Relaxed structures: F-43m ZnTe(110) on F-43m ZnS(110)

3 cells of ZnTe(110) on 4 of ZnS(110), with [1-1-2] along [1-10]; the film is strained by +1.9% and +1.9% in the plane and −1.1% along its normal. The learned potential PET-MAD placed the film on the substrate, for up to three pairs of terminations. DFT then relaxed up to 6 Å on each side of the interface, with the rest of the substrate held and the rest of the film rigid, and the same atoms of each slab alone.

The strained slab of F-43m ZnTe(110) alone (27 Te and 27 Zn atoms), relaxed in r2SCAN+rVV10:
54
Lattice="7.595 0 0 0 10.7409 0 0 0 30.72" pbc="T T F"
Te 4.328 0.67 6.714
Te 1.796 4.25 6.712
Te 6.858 7.83 6.71
Zn 4.042 3.153 7.417
Zn 1.51 6.734 7.416
Zn 6.573 10.315 7.416
Zn 0.632 3.431 8.926
Zn 5.695 7.011 8.926
Zn 3.162 10.591 8.927
Te 0.652 0.76 9.007
Te 5.716 4.34 9.007
Te 3.184 7.919 9.007
Te 4.434 0.748 11.098
Zn 4.414 3.419 11.134
Te 1.903 4.329 11.098
Zn 1.882 6.999 11.134
Te 6.966 7.909 11.098
Zn 6.945 10.58 11.134
Te 0.65 0.758 13.233
Zn 0.627 3.427 13.234
Te 5.714 4.338 13.233
Zn 5.691 7.007 13.234
Te 3.182 7.918 13.233
Zn 3.159 10.587 13.234
Te 4.448 0.758 15.36
Zn 4.425 3.427 15.361
Te 1.916 4.338 15.36
Zn 1.893 7.007 15.361
Te 6.979 7.918 15.36
Zn 6.957 10.587 15.361
Te 0.65 0.758 17.488
Zn 0.627 3.427 17.488
Te 5.714 4.338 17.488
Zn 5.691 7.007 17.488
Te 3.182 7.918 17.488
Zn 3.159 10.587 17.488
Te 4.438 0.749 19.623
Zn 4.417 3.42 19.59
Te 1.906 4.33 19.623
Zn 1.885 7 19.59
Te 6.97 7.91 19.623
Zn 6.949 10.58 19.59
Te 0.656 0.758 21.717
Te 5.72 4.338 21.717
Te 3.188 7.919 21.717
Zn 0.634 3.427 21.796
Zn 5.697 7.007 21.796
Zn 3.165 10.588 21.796
Zn 4.043 3.148 23.3
Zn 1.511 6.729 23.3
Zn 6.574 10.309 23.3
Te 4.331 0.665 24.01
Te 1.799 4.245 24.01
Te 6.862 7.825 24.01
